Relaxed structures from a DFT study of these cases:
- an O vacancy with added 2 H near the interface of amorphous SiO2 on amorphous InGaZnO4 (model 2)
- an O vacancy near the interface of amorphous SiO2 on amorphous InGaZnO4 (model 2)

They can include metastable forms and reference structures, such as a clean host or a free molecule. Learned potentials proposed many of the starting structures, and made any amorphous part.

A periodic cell (Ga20H2In20O149Si35Zn20), relaxed in r2SCAN:
246
Lattice="11 0 0 0 11 0 0 0 26.7144" pbc="T T T"
In 8.41 5.791 0.088
In 10.991 9.037 0.053
Zn 9.027 1.16 0.231
O 6.989 1.456 0.161
O 3.52 9.044 0.158
O 7.246 3.962 0.544
Zn 10.732 3.514 0.613
O 6.718 6.913 0.74
O 6.802 9.49 0.899
Zn 5.902 0.179 0.992
O 9.745 10.546 0.986
Ga 2.544 10.515 1.106
Zn 2.659 7.556 1.239
O 9.73 7.806 1.278
Zn 2.362 2.546 1.722
O 3.964 6.237 1.677
O 4.229 0.048 1.792
O 9.543 2.406 1.782
O 1.429 9.176 1.808
O 1.029 4.072 2.008
O 9.09 5.33 2.085
O 1.627 0.847 2.153
Zn 10.715 6.563 2.339
In 8.493 9.231 2.26
Zn 10.568 0.728 2.442
In 7.902 3.44 2.582
In 5.728 6.66 2.582
O 1.495 6.834 2.934
O 3.539 3.323 2.962
In 2.849 5.242 3.179
O 6.607 2.003 3.355
O 7.475 7.647 3.453
Ga 4.565 10.266 3.464
O 8.946 10.817 3.536
O 6.763 5.075 3.638
Ga 1.618 8.597 3.631
O 3.526 8.762 3.688
O 6.369 10.193 3.745
In 0.072 3.617 3.792
Ga 8.502 5.99 3.823
Zn 4.826 2.402 4.019
O 0.169 1.645 4.244
Zn 1.923 0.837 4.259
Ga 7.366 0.668 4.418
O 9.152 4.071 4.383
O 4.454 6.267 4.398
O 10.077 6.751 4.404
O 3.861 0.634 4.485
O 0.916 10.026 4.615
Zn 10.095 0.107 5.146
O 1.557 4.648 5.068
Zn 6.888 8.687 5.113
Ga 5.741 5.157 5.327
Ga 3.718 7.729 5.422
O 1.789 7.793 5.528
O 8.631 1.343 5.639
O 4.575 3.656 5.594
O 5.024 9.026 5.94
Ga 2.773 3.624 6.134
In 0.261 6.344 6.095
O 6.658 6.75 6.136
O 8.306 9.577 6.108
O 6.175 0.974 6.224
O 2.376 1.805 6.293
In 9.03 3.246 6.388
O 7.054 4.241 6.393
In 4.299 0.094 6.508
Ga 1.093 9.492 6.46
O 10.985 10.98 6.932
O 3.959 6.676 6.985
O 9.576 5.306 7.056
Zn 6.15 2.705 7.24
Zn 7.855 0.396 7.283
Ga 7.774 5.814 7.31
O 2.691 9.903 7.256
Ga 0.894 1.491 7.419
O 10.89 3.02 7.373
Zn 5.54 7.745 7.469
O 10.89 8.339 7.457
Ga 9.072 8.857 7.577
O 2.799 4.128 7.895
O 8.042 2.276 8.122
O 1.054 6.104 8.171
Ga 2.965 5.972 8.336
O 8.31 7.383 8.36
O 4.413 0.636 8.583
Zn 10.962 4.521 8.598
O 8.373 10.133 8.79
Zn 3.329 2.519 8.872
O 5.398 3.088 8.973
O 7.239 5.247 9.035
O 5.42 8.771 9.006
O 1.647 1.469 9.105
Ga 0.668 7.817 9.236
In 3.539 9.723 9.161
O 2.575 7.748 9.513
O 4.242 5.821 9.716
Ga 8.613 2.736 9.794
Ga 8.743 6.177 9.843
Ga 5.688 4.677 9.862
Zn 9.833 10.608 10.017
O 9.538 4.403 10.083
O 0.485 9.579 10.05
O 9.961 1.534 10.172
In 7.019 8.982 10.268
In 5.317 1.376 10.385
O 10.41 7.044 10.351
Ga 0.685 2.031 10.548
O 3.699 2.604 10.851
O 1.062 3.824 10.939
O 7.367 2.17 11.088
Ga 3.753 7.06 11.094
O 7.824 7.176 11.118
O 3.479 10.575 11.053
O 6.097 10.648 11.287
O 8.743 9.776 11.537
Ga 2.792 3.888 11.7
O 6.031 4.752 11.667
In 1.569 10.104 11.733
O 5.324 7.899 11.831
Zn 10.671 4.845 11.988
O 0.885 1.086 12.116
O 3.332 5.59 12.207
In 9.562 7.955 12.242
O 2.716 8.215 12.221
In 7.634 0.427 12.424
H 9.692 6.088 12.553
Zn 6.903 3.387 12.675
In 4.41 9.637 12.72
In 6.662 6.418 12.761
H 0.885 5.676 12.977
Zn 1.534 7.079 13.22
O 0.304 8.79 13.377
O 6.176 1.825 13.482
O 2.592 3.417 13.473
O 10.269 3.52 13.602
O 7.92 4.721 13.693
O 2.383 10.364 13.764
O 8.934 0.744 13.892
In 0.896 2.162 13.867
O 8.095 7.601 13.852
O 5.584 10.458 14.18
In 3.452 5.11 14.277
O 5.255 6.294 14.413
Si 1.095 9.756 14.5
Si 9.11 4.095 14.62
Si 5.606 0.973 14.751
O 0.124 10.992 14.921
O 4.147 1.515 15.224
O 2.199 6.536 15.154
Si 9.496 10.966 15.155
O 8.951 9.475 15.339
Si 8.125 8.106 15.39
O 8.342 2.994 15.518
O 1.605 2.408 15.726
O 9.845 5.045 15.741
Si 5.28 7.264 15.739
O 4.024 8.288 15.701
O 1.423 8.927 15.838
O 6.579 8.177 15.871
O 6.596 1.117 16.045
Si 3.141 2.396 16.114
Si 2.53 7.794 16.134
O 3.855 3.972 16.153
O 9.189 0.74 16.532
Si 7.978 1.808 16.536
O 8.831 7.225 16.528
O 5.074 6.208 16.955
Si 9.387 5.829 17.093
Si 4.633 4.73 17.427
O 3.152 1.943 17.655
O 2.547 7.516 17.706
O 5.907 3.882 17.861
O 8.25 5.015 17.906
O 7.928 2.365 18.049
O 10.545 6.175 18.171
O 0.74 0.761 18.408
Si 7.386 3.802 18.527
O 3.622 4.828 18.658
Si 2.008 1.759 18.774
O 1.376 3.172 19.246
Si 2.563 7.91 19.272
O 9.871 9.755 19.269
O 2.991 9.442 19.532
Si 10.847 0.042 19.572
Si 10.836 6.537 19.735
O 1.105 7.527 19.831
O 2.889 1.082 19.958
O 7.364 3.861 20.136
O 3.626 7.018 20.076
Si 3.783 5.423 20.166
O 9.905 1.124 20.35
O 9.658 7.408 20.448
O 0.111 5.127 20.509
Si 9.274 8.977 20.613
Si 2.55 10.624 20.559
Si 1.24 3.964 20.653
O 5.245 5.207 20.737
O 0.952 10.527 20.654
O 2.64 4.696 21.036
O 7.68 9.049 20.965
Si 6.49 4.432 21.379
Si 9.379 0.583 21.796
O 0.966 2.832 21.773
O 9.806 9.969 21.842
O 7.757 0.537 21.893
O 3.179 10.545 22.014
Si 7.222 10.013 22.221
O 5.879 3.223 22.256
O 7.334 5.465 22.258
O 5.63 9.881 22.315
O 10.025 1.504 22.95
Si 4.399 10.621 23.046
Si 0.451 2.251 23.182
O 4.902 1.099 23.441
O 9.619 4.993 23.398
O 8.803 7.409 23.358
Si 8.257 5.881 23.519
Si 5.323 2.636 23.634
O 7.825 9.733 23.709
O 1.379 1.209 24.029
O 3.964 3.374 24.188
O 0.471 3.479 24.216
O 0.941 6.006 24.279
Si 8.864 8.671 24.375
O 3.88 9.911 24.387
Si 10.778 4.894 24.494
O 6.478 2.846 24.764
O 3.215 7.346 24.813
O 10.304 9.176 24.826
O 7.559 5.64 24.926
Si 2.052 6.374 25.398
Si 3.998 8.655 25.384
O 5.581 8.322 25.455
Si 1.211 1.265 25.656
Si 3.468 3.526 25.719
O 8.161 8.187 25.785
O 2.749 4.958 25.919
O 10.236 4.905 26.044
O 10.793 1.835 26.194
O 2.389 2.358 26.248
O 1.537 10.805 26.262
Si 6.376 2.919 26.384
Si 6.741 8.258 26.546
O 1.295 7.149 26.598
O 4.766 3.184 26.674

A periodic cell (Ga20H2In20O149Si35Zn20), relaxed in r2SCAN:
246
Lattice="11 0 0 0 11 0 0 0 26.7144" pbc="T T T"
In 8.411 5.791 0.089
In 10.989 9.036 0.052
Zn 9.026 1.159 0.231
O 6.988 1.456 0.16
O 3.519 9.042 0.156
O 7.245 3.963 0.547
Zn 10.732 3.513 0.613
O 6.719 6.912 0.741
O 6.801 9.489 0.899
Zn 5.9 0.178 0.989
O 9.744 10.544 0.986
Ga 2.543 10.513 1.105
Zn 2.658 7.554 1.238
O 9.729 7.805 1.277
Zn 2.362 2.544 1.722
O 3.964 6.237 1.677
O 4.228 0.046 1.79
O 9.542 2.405 1.782
O 1.428 9.174 1.808
O 1.029 4.07 2.008
O 9.091 5.329 2.086
O 1.626 0.845 2.153
Zn 10.715 6.563 2.339
In 8.492 9.23 2.26
Zn 10.567 0.727 2.442
In 7.902 3.439 2.584
In 5.728 6.659 2.582
O 1.495 6.833 2.933
O 3.54 3.322 2.961
In 2.849 5.241 3.178
O 6.607 2.003 3.356
O 7.475 7.647 3.453
Ga 4.566 10.265 3.463
O 8.945 10.816 3.536
O 6.763 5.075 3.639
Ga 1.618 8.595 3.631
O 3.526 8.761 3.688
O 6.369 10.192 3.746
In 0.073 3.616 3.792
Ga 8.502 5.99 3.824
Zn 4.825 2.401 4.019
O 0.17 1.644 4.245
Zn 1.923 0.835 4.258
Ga 7.366 0.667 4.418
O 9.153 4.07 4.384
O 4.454 6.266 4.397
O 10.077 6.752 4.404
O 3.861 0.633 4.484
O 0.916 10.024 4.615
Zn 10.095 0.105 5.146
O 1.556 4.647 5.068
Zn 6.888 8.687 5.113
Ga 5.741 5.156 5.328
Ga 3.718 7.728 5.422
O 1.789 7.792 5.528
O 8.631 1.342 5.639
O 4.574 3.655 5.593
O 5.024 9.025 5.94
Ga 2.773 3.623 6.134
In 0.262 6.343 6.095
O 6.659 6.749 6.137
O 8.307 9.576 6.108
O 6.175 0.973 6.224
O 2.377 1.803 6.293
In 9.03 3.244 6.389
O 7.054 4.239 6.393
In 4.299 0.093 6.508
Ga 1.094 9.491 6.46
O 10.986 10.979 6.933
O 3.96 6.675 6.984
O 9.576 5.305 7.057
Zn 6.151 2.704 7.24
Zn 7.855 0.394 7.283
Ga 7.774 5.812 7.31
O 2.692 9.902 7.255
Ga 0.895 1.49 7.419
O 10.891 3.019 7.373
Zn 5.54 7.744 7.469
O 10.89 8.337 7.457
Ga 9.072 8.856 7.577
O 2.8 4.127 7.894
O 8.043 2.274 8.122
O 1.055 6.103 8.171
Ga 2.966 5.971 8.335
O 8.311 7.382 8.361
O 4.414 0.634 8.583
Zn 10.963 4.52 8.599
O 8.374 10.132 8.79
Zn 3.33 2.518 8.872
O 5.398 3.087 8.973
O 7.24 5.245 9.036
O 5.421 8.77 9.006
O 1.647 1.468 9.105
Ga 0.668 7.815 9.236
In 3.539 9.722 9.16
O 2.576 7.747 9.513
O 4.242 5.82 9.716
Ga 8.613 2.735 9.794
Ga 8.743 6.176 9.844
Ga 5.688 4.676 9.862
Zn 9.834 10.607 10.016
O 9.539 4.402 10.084
O 0.485 9.577 10.051
O 9.961 1.533 10.172
In 7.019 8.981 10.268
In 5.317 1.374 10.385
O 10.412 7.041 10.352
Ga 0.685 2.03 10.548
O 3.699 2.603 10.852
O 1.062 3.823 10.94
O 7.367 2.169 11.088
Ga 3.753 7.059 11.094
O 7.824 7.175 11.118
O 3.48 10.574 11.053
O 6.098 10.647 11.287
O 8.744 9.775 11.537
Ga 2.793 3.887 11.7
O 6.031 4.752 11.667
In 1.57 10.103 11.733
O 5.325 7.898 11.831
Zn 10.672 4.847 11.987
O 0.886 1.085 12.116
O 3.333 5.589 12.206
In 9.562 7.954 12.242
O 2.717 8.213 12.222
In 7.636 0.426 12.423
H 9.696 6.09 12.555
Zn 6.904 3.387 12.675
In 4.411 9.636 12.72
In 6.663 6.418 12.761
H 0.885 5.675 12.979
Zn 1.534 7.078 13.221
O 0.304 8.789 13.378
O 6.176 1.824 13.481
O 2.591 3.417 13.473
O 10.269 3.52 13.6
O 7.922 4.721 13.691
O 2.384 10.363 13.763
O 8.935 0.745 13.891
In 0.895 2.163 13.866
O 8.095 7.601 13.852
O 5.584 10.458 14.181
In 3.452 5.111 14.276
O 5.256 6.294 14.413
Si 1.095 9.756 14.5
Si 9.11 4.095 14.618
Si 5.606 0.973 14.75
O 0.124 10.992 14.921
O 4.147 1.516 15.223
O 2.201 6.537 15.156
Si 9.497 10.966 15.154
O 8.95 9.477 15.338
Si 8.126 8.107 15.39
O 8.341 2.995 15.516
O 1.605 2.407 15.725
O 9.845 5.044 15.741
Si 5.281 7.264 15.739
O 4.025 8.289 15.7
O 1.425 8.928 15.839
O 6.58 8.176 15.872
O 6.596 1.117 16.044
Si 3.141 2.396 16.112
Si 2.532 7.795 16.135
O 3.854 3.973 16.152
O 9.19 0.741 16.531
Si 7.978 1.809 16.535
O 8.834 7.226 16.527
O 5.072 6.208 16.955
Si 9.387 5.829 17.092
Si 4.633 4.73 17.427
O 3.151 1.944 17.653
O 2.55 7.521 17.707
O 5.907 3.883 17.86
O 8.249 5.016 17.905
O 7.929 2.366 18.048
O 10.546 6.174 18.17
O 0.74 0.76 18.406
Si 7.386 3.803 18.527
O 3.622 4.826 18.657
Si 2.007 1.759 18.772
O 1.374 3.171 19.244
Si 2.565 7.911 19.275
O 9.871 9.754 19.267
O 2.996 9.441 19.54
Si 10.848 0.042 19.57
Si 10.837 6.537 19.733
O 1.106 7.527 19.83
O 2.888 1.083 19.955
O 7.363 3.862 20.135
O 3.626 7.015 20.078
Si 3.782 5.42 20.166
O 9.906 1.123 20.349
O 9.658 7.407 20.446
O 0.11 5.127 20.508
Si 9.274 8.976 20.611
Si 2.551 10.627 20.56
Si 1.238 3.963 20.651
O 5.243 5.203 20.739
O 0.953 10.527 20.653
O 2.639 4.693 21.035
O 7.68 9.048 20.962
Si 6.49 4.429 21.38
Si 9.379 0.582 21.795
O 0.963 2.831 21.772
O 9.806 9.969 21.84
O 7.756 0.537 21.89
O 3.179 10.559 22.017
Si 7.221 10.013 22.218
O 5.88 3.218 22.256
O 7.331 5.462 22.261
O 5.628 9.882 22.31
O 10.023 1.504 22.949
Si 4.4 10.622 23.047
Si 0.45 2.249 23.181
O 9.617 4.991 23.398
O 8.803 7.407 23.357
O 4.91 1.095 23.453
Si 8.255 5.88 23.52
Si 5.326 2.634 23.637
O 7.823 9.731 23.706
O 1.377 1.208 24.028
O 3.965 3.372 24.187
O 0.471 3.478 24.215
O 0.94 6.005 24.279
Si 8.862 8.67 24.373
O 3.878 9.904 24.383
Si 10.777 4.892 24.494
O 6.48 2.852 24.765
O 3.216 7.342 24.813
O 10.302 9.176 24.825
O 7.559 5.641 24.928
Si 2.05 6.371 25.398
Si 3.997 8.652 25.383
O 5.58 8.32 25.456
Si 1.21 1.263 25.655
Si 3.467 3.524 25.718
O 8.16 8.189 25.784
O 2.747 4.955 25.919
O 10.235 4.903 26.044
O 10.792 1.833 26.194
O 2.389 2.356 26.247
O 1.535 10.803 26.262
Si 6.376 2.92 26.386
Si 6.74 8.257 26.546
O 1.294 7.147 26.598
O 4.765 3.182 26.674

A periodic cell (Ga20H2In20O149Si35Zn20), relaxed in r2SCAN:
246
Lattice="11 0 0 0 11 0 0 0 26.7144" pbc="T T T"
In 0.006 9.014 0.048
O 6.975 1.439 0.127
In 8.409 5.788 0.091
O 3.524 9.04 0.144
Zn 9.011 1.122 0.201
O 7.229 3.952 0.53
Zn 10.702 3.487 0.628
O 6.72 6.917 0.747
O 6.807 9.488 0.907
Zn 5.899 0.176 0.994
O 9.746 10.514 0.967
Ga 2.547 10.51 1.089
Zn 2.683 7.553 1.247
O 9.743 7.763 1.257
O 9.501 2.36 1.749
Zn 2.328 2.563 1.728
O 3.983 6.231 1.702
O 4.226 0.033 1.789
O 1.439 9.173 1.806
O 0.98 4.068 2.036
O 1.615 0.844 2.122
O 9.065 5.309 2.075
In 8.512 9.185 2.245
Zn 10.738 6.505 2.306
Zn 10.55 0.719 2.415
In 7.892 3.427 2.561
In 5.745 6.65 2.603
O 1.511 6.827 2.924
O 3.515 3.318 2.976
In 2.867 5.249 3.211
O 6.582 1.983 3.314
O 7.484 7.63 3.471
Ga 4.553 10.257 3.465
O 8.945 10.779 3.515
Ga 1.616 8.584 3.626
O 6.762 5.064 3.679
O 3.521 8.754 3.702
Ga 8.513 5.963 3.824
O 6.352 10.167 3.753
In 0.092 3.611 3.864
Zn 4.817 2.402 4.024
Zn 1.912 0.797 4.191
O 0.171 1.619 4.223
O 9.132 4.036 4.346
O 10.104 6.729 4.343
Ga 7.362 0.643 4.351
O 4.468 6.277 4.437
O 3.833 0.632 4.465
O 0.901 10.009 4.61
Zn 10.086 0.105 5.133
O 1.584 4.66 5.071
Zn 6.866 8.667 5.127
Ga 5.754 5.173 5.377
Ga 3.715 7.733 5.45
O 1.786 7.794 5.533
O 8.586 1.31 5.589
O 4.58 3.662 5.6
O 5.009 9.033 5.966
Ga 2.784 3.626 6.142
In 0.243 6.384 6.072
O 8.292 9.533 6.126
O 6.117 0.978 6.229
O 6.668 6.753 6.217
O 2.428 1.797 6.339
In 8.951 3.226 6.341
In 4.235 0.135 6.511
O 7.025 4.25 6.484
Ga 1.076 9.494 6.464
O 9.547 5.318 6.915
O 10.973 10.984 6.923
O 3.945 6.689 7.032
O 10.902 3.019 7.114
Zn 7.796 0.335 7.226
Zn 6.106 2.682 7.275
O 2.668 9.905 7.268
Ga 0.88 1.501 7.378
Ga 7.782 5.808 7.418
Zn 5.531 7.759 7.497
O 10.883 8.344 7.467
Ga 9.049 8.8 7.596
O 2.755 4.148 7.897
O 8 2.195 8.066
O 1.029 6.134 8.182
Zn 10.954 4.503 8.357
Ga 2.935 5.982 8.368
O 8.411 7.313 8.454
O 4.345 0.661 8.605
O 8.345 10.104 8.774
Zn 3.278 2.538 8.878
O 5.37 3.09 9.015
O 5.407 8.767 9.048
O 1.532 1.593 9.107
O 7.166 5.304 9.167
In 3.529 9.724 9.167
Ga 0.644 7.817 9.268
O 2.56 7.768 9.542
Ga 8.551 2.732 9.715
O 9.548 4.321 9.667
O 4.13 5.768 9.82
Ga 5.623 4.668 9.942
Zn 9.831 10.628 9.943
Ga 8.779 6.077 10.018
O 0.472 9.597 10.042
O 9.871 1.534 10.206
In 7.026 9.036 10.275
In 5.225 1.381 10.429
O 10.444 7.059 10.483
Ga 0.571 2.099 10.573
O 3.634 2.687 10.854
O 7.329 2.267 11.083
O 0.938 3.855 11.087
Ga 3.698 7.097 11.131
O 3.485 10.623 11.054
O 7.868 7.293 11.176
O 6.101 10.692 11.311
O 8.746 9.881 11.51
Ga 2.695 3.932 11.719
In 1.556 10.177 11.726
O 5.893 4.789 11.779
H 9.029 5.315 11.808
O 5.286 7.884 11.881
O 0.843 1.136 12.122
Zn 10.524 4.792 12.064
In 9.64 8.114 12.206
O 2.675 8.291 12.246
O 2.981 5.711 12.261
In 7.679 0.532 12.378
Zn 6.879 3.433 12.719
In 4.394 9.663 12.738
In 6.737 6.439 12.763
H 0.111 6.223 13.004
Zn 1.502 7.035 13.153
O 0.287 9.008 13.305
O 6.195 1.828 13.495
O 2.62 3.429 13.491
O 10.273 3.513 13.691
O 8.37 7.452 13.833
O 2.396 10.497 13.769
O 8.899 0.691 13.947
In 0.92 2.157 13.907
O 7.87 4.683 13.853
O 5.541 10.467 14.212
In 3.512 5.097 14.273
O 5.282 6.26 14.368
Si 1.113 9.854 14.48
Si 9.106 4.059 14.715
Si 5.604 0.981 14.76
O 0.141 0.065 14.996
O 2.201 6.533 15.07
O 4.155 1.561 15.222
Si 9.507 10.928 15.193
O 9.084 9.387 15.326
Si 8.241 8.029 15.354
O 8.418 2.926 15.625
O 6.646 8.159 15.646
O 4.058 8.259 15.638
Si 5.331 7.257 15.671
O 1.633 2.479 15.756
O 9.859 5.032 15.803
O 1.453 8.93 15.753
O 6.57 1.115 16.071
Si 3.171 2.439 16.132
Si 2.548 7.79 16.055
O 3.907 4.008 16.157
O 9.128 0.617 16.599
Si 7.966 1.738 16.599
O 8.766 7.172 16.601
O 5.173 6.233 16.922
Si 9.402 5.801 17.156
Si 4.704 4.765 17.417
O 2.563 7.527 17.634
O 3.192 1.982 17.67
O 5.958 3.896 17.86
O 8.329 4.941 18
O 7.904 2.288 18.115
O 10.576 6.201 18.192
O 0.767 0.808 18.404
Si 7.41 3.749 18.574
O 3.68 4.875 18.635
Si 2.039 1.797 18.782
Si 2.597 7.941 19.2
O 1.419 3.213 19.258
O 9.892 9.788 19.259
O 3.009 9.482 19.445
Si 10.873 0.073 19.558
Si 10.883 6.571 19.748
O 1.157 7.556 19.798
O 2.912 1.106 19.964
O 3.676 7.072 20.012
Si 3.831 5.48 20.14
O 7.352 3.805 20.179
O 9.941 1.157 20.345
O 0.158 5.169 20.532
O 9.714 7.448 20.466
Si 2.578 10.629 20.52
Si 9.313 9.013 20.612
O 0.981 10.533 20.625
Si 1.292 4.009 20.665
O 5.293 5.27 20.717
O 2.692 4.756 21.019
O 7.719 9.076 20.963
Si 6.482 4.435 21.392
Si 9.409 0.617 21.79
O 1.027 2.879 21.79
O 9.843 10.008 21.838
O 7.787 0.564 21.895
O 3.214 10.497 21.968
Si 7.258 10.036 22.222
O 5.805 3.253 22.253
O 7.348 5.443 22.273
O 5.668 9.894 22.317
O 10.056 1.548 22.934
Si 4.41 10.609 23.024
Si 0.487 2.277 23.183
O 4.874 1.099 23.42
O 9.631 4.993 23.416
O 8.796 7.407 23.358
Si 8.265 5.875 23.529
Si 5.282 2.637 23.63
O 7.863 9.752 23.708
O 1.397 1.217 24.025
O 3.923 3.361 24.196
O 0.497 3.488 24.235
O 0.945 6.012 24.294
Si 8.875 8.666 24.377
O 3.883 9.892 24.361
Si 10.788 4.894 24.514
O 6.447 2.849 24.747
O 3.23 7.331 24.813
O 10.324 9.148 24.822
O 7.561 5.639 24.933
Si 2.063 6.369 25.408
Si 4.005 8.649 25.373
O 5.589 8.326 25.452
Si 1.204 1.257 25.652
Si 3.45 3.516 25.733
O 8.163 8.196 25.785
O 2.749 4.955 25.941
O 10.242 4.898 26.061
O 10.779 1.815 26.179
O 1.541 10.794 26.246
O 2.367 2.357 26.265
Si 6.362 2.907 26.371
Si 6.744 8.259 26.549
O 1.315 7.147 26.61
O 4.753 3.164 26.675

A periodic cell (Ga20H2In20O149Si35Zn20, charge +1, net moment 1 μB), relaxed in r2SCAN:
246
Lattice="11 0 0 0 11 0 0 0 26.7144" pbc="T T T"
In 10.997 9.012 0.038
In 8.431 5.813 0.109
O 3.534 9.022 0.137
Zn 9.038 1.144 0.231
O 7.005 1.461 0.153
O 7.258 3.961 0.54
Zn 10.747 3.501 0.593
O 6.711 6.913 0.738
Zn 5.898 0.18 0.947
O 6.782 9.483 0.897
O 9.745 10.518 0.985
Ga 2.558 10.484 1.076
Zn 2.674 7.528 1.212
O 9.723 7.766 1.248
Zn 2.381 2.511 1.713
O 3.952 6.2 1.686
O 4.237 0.028 1.772
O 9.577 2.397 1.815
O 1.454 9.14 1.792
O 1.05 4.04 1.998
O 1.627 0.81 2.131
O 9.092 5.309 2.104
In 8.482 9.196 2.236
Zn 10.703 6.552 2.346
Zn 10.57 0.677 2.433
In 7.898 3.424 2.568
In 5.72 6.635 2.577
O 3.499 3.264 3.037
O 1.479 6.8 2.958
In 2.824 5.2 3.162
O 6.614 1.977 3.345
O 7.464 7.624 3.44
Ga 4.579 10.23 3.433
O 8.943 10.765 3.538
O 6.753 5.047 3.644
Ga 1.652 8.56 3.606
In 0.031 3.532 3.734
O 3.557 8.714 3.691
Ga 8.486 5.969 3.829
O 6.37 10.158 3.772
Zn 4.843 2.357 4.027
Zn 1.931 0.759 4.185
O 0.186 1.579 4.266
Ga 7.371 0.643 4.403
O 9.148 4.045 4.397
O 4.447 6.211 4.416
O 10.039 6.777 4.41
O 3.856 0.589 4.46
O 0.942 9.957 4.606
Zn 10.086 0.044 5.133
O 1.521 4.579 5.073
Zn 6.912 8.661 5.107
Ga 5.754 5.134 5.339
Ga 3.747 7.676 5.432
O 8.626 1.293 5.646
O 4.594 3.608 5.647
O 1.821 7.735 5.568
In 0.253 6.289 6.03
O 5.023 8.982 5.975
Ga 2.774 3.543 6.058
O 6.72 6.745 6.122
O 6.147 0.955 6.214
O 8.287 9.537 6.185
O 2.418 1.732 6.328
In 9.012 3.198 6.394
O 7.06 4.227 6.42
Ga 1.121 9.403 6.445
In 4.286 0.053 6.481
O 10.96 10.855 6.905
O 4.061 6.602 7.015
O 9.628 5.22 7.078
Zn 6.1 2.689 7.238
Zn 7.799 0.33 7.271
Ga 7.828 5.799 7.289
O 2.676 9.895 7.288
Ga 0.899 1.335 7.358
O 10.846 2.833 7.401
Zn 5.62 7.736 7.472
O 10.915 8.319 7.558
Ga 9.088 8.84 7.648
O 2.647 4.045 7.87
O 7.965 2.211 8.118
O 1.178 6.129 8.143
Zn 0.527 4.317 8.289
Ga 3.038 5.889 8.302
O 8.42 7.304 8.411
O 4.43 0.628 8.586
Zn 3.3 2.405 8.786
O 8.324 10.079 8.861
O 5.339 3.099 8.985
O 7.076 5.342 9.01
O 1.612 1.308 9.072
O 5.415 8.685 9.057
Ga 0.672 7.748 9.233
In 3.587 9.732 9.169
O 2.519 7.873 9.669
Ga 8.445 2.586 9.814
Ga 5.598 4.676 9.894
O 4.057 5.737 9.851
Ga 8.626 6.024 9.863
O 9.886 1.496 10.202
O 10.535 6.524 10.216
Zn 9.662 10.592 10.19
In 5.194 1.398 10.445
O 9.077 4.253 10.449
H 0.052 5.72 10.399
In 6.973 8.969 10.35
Ga 0.65 1.963 10.455
O 0.035 9.149 10.503
O 3.528 2.672 10.773
O 0.866 3.83 10.797
O 7.221 2.066 11.141
O 3.373 10.611 11.055
Ga 3.637 7.128 11.16
O 8.05 7.173 11.2
O 5.942 10.623 11.344
Ga 2.612 3.975 11.598
O 5.935 4.798 11.719
O 8.54 9.807 11.681
O 5.311 7.862 11.846
In 1.501 10.093 11.759
Zn 10.158 3.996 11.979
O 0.816 1.09 12.055
O 2.812 5.752 12.229
In 9.7 8.142 12.284
O 2.724 8.335 12.412
In 7.406 0.385 12.617
Zn 6.924 3.42 12.63
In 6.739 6.445 12.746
In 4.398 9.703 12.729
H 10.899 6.604 12.803
Zn 1.417 7.118 13.238
O 2.622 3.426 13.363
O 0.306 9.098 13.425
O 8.222 4.658 13.491
O 6.107 1.992 13.584
O 10.434 3.393 13.75
O 8.303 7.482 13.846
O 2.321 10.719 13.841
O 8.887 0.763 13.914
In 1.156 1.956 13.892
In 3.443 5.09 14.241
O 5.623 10.595 14.162
O 5.285 6.205 14.361
Si 1.109 9.957 14.578
Si 9.211 4.044 14.664
Si 5.556 1.093 14.818
O 0.096 0.128 15.091
O 2.141 6.559 15.067
Si 9.454 0.014 15.191
O 4.077 1.552 15.279
O 8.978 9.484 15.298
Si 8.208 8.084 15.355
O 8.309 3.035 15.536
O 4.05 8.243 15.563
O 1.639 2.589 15.735
Si 5.317 7.234 15.653
O 6.618 8.154 15.677
O 9.869 5.055 15.764
O 1.507 9.007 15.807
O 6.516 1.225 16.124
Si 2.551 7.809 16.057
Si 3.146 2.492 16.195
O 3.897 4.038 16.165
O 9.075 0.732 16.577
Si 7.932 1.863 16.586
O 8.847 7.246 16.556
O 5.142 6.255 16.927
Si 9.412 5.847 17.118
Si 4.672 4.798 17.442
O 2.608 7.538 17.629
O 3.157 2.025 17.718
O 5.928 3.938 17.893
O 8.267 5.055 17.931
O 7.942 2.422 18.092
O 10.583 6.187 18.172
O 0.745 0.829 18.416
Si 7.401 3.857 18.574
O 3.641 4.906 18.65
Si 2.003 1.82 18.827
Si 2.598 7.959 19.201
O 9.863 9.81 19.248
O 1.38 3.236 19.284
O 3.003 9.501 19.445
Si 10.852 0.082 19.567
Si 10.87 6.586 19.73
O 1.141 7.575 19.757
O 2.878 1.123 19.998
O 3.656 7.09 20.038
O 7.38 3.912 20.176
Si 3.801 5.496 20.165
O 9.929 1.168 20.359
O 9.694 7.462 20.431
O 0.134 5.199 20.54
Si 2.558 10.633 20.533
Si 9.288 9.023 20.597
O 0.961 10.523 20.62
Si 1.258 4.034 20.689
O 5.261 5.268 20.733
O 2.662 4.773 21.042
O 7.696 9.078 20.952
Si 6.48 4.473 21.405
Si 9.39 0.617 21.798
O 0.989 2.901 21.809
O 9.822 10.006 21.83
O 7.767 0.565 21.891
O 3.191 10.499 21.982
Si 7.237 10.037 22.213
O 5.847 3.256 22.252
O 7.314 5.494 22.3
O 5.647 9.891 22.305
O 10.039 1.535 22.952
Si 4.402 10.616 23.023
Si 0.463 2.276 23.196
O 4.883 1.105 23.408
O 9.61 4.99 23.416
O 8.815 7.416 23.37
Si 8.258 5.895 23.546
Si 5.307 2.638 23.624
O 7.841 9.752 23.699
O 1.391 1.221 24.026
O 3.951 3.367 24.192
O 0.467 3.479 24.258
O 0.938 6.004 24.269
Si 8.868 8.687 24.375
O 3.886 9.908 24.37
Si 10.773 4.898 24.507
O 6.466 2.843 24.753
O 3.219 7.335 24.789
O 10.311 9.19 24.822
O 7.569 5.66 24.957
Si 2.056 6.366 25.381
O 5.586 8.31 25.43
Si 4.004 8.644 25.356
Si 1.219 1.253 25.653
Si 3.468 3.522 25.724
O 8.161 8.217 25.788
O 2.747 4.953 25.92
O 10.245 4.916 26.062
O 10.8 1.812 26.205
O 1.545 10.787 26.245
O 2.396 2.347 26.26
Si 6.383 2.925 26.374
Si 6.733 8.254 26.534
O 1.304 7.142 26.584
O 4.772 3.184 26.678
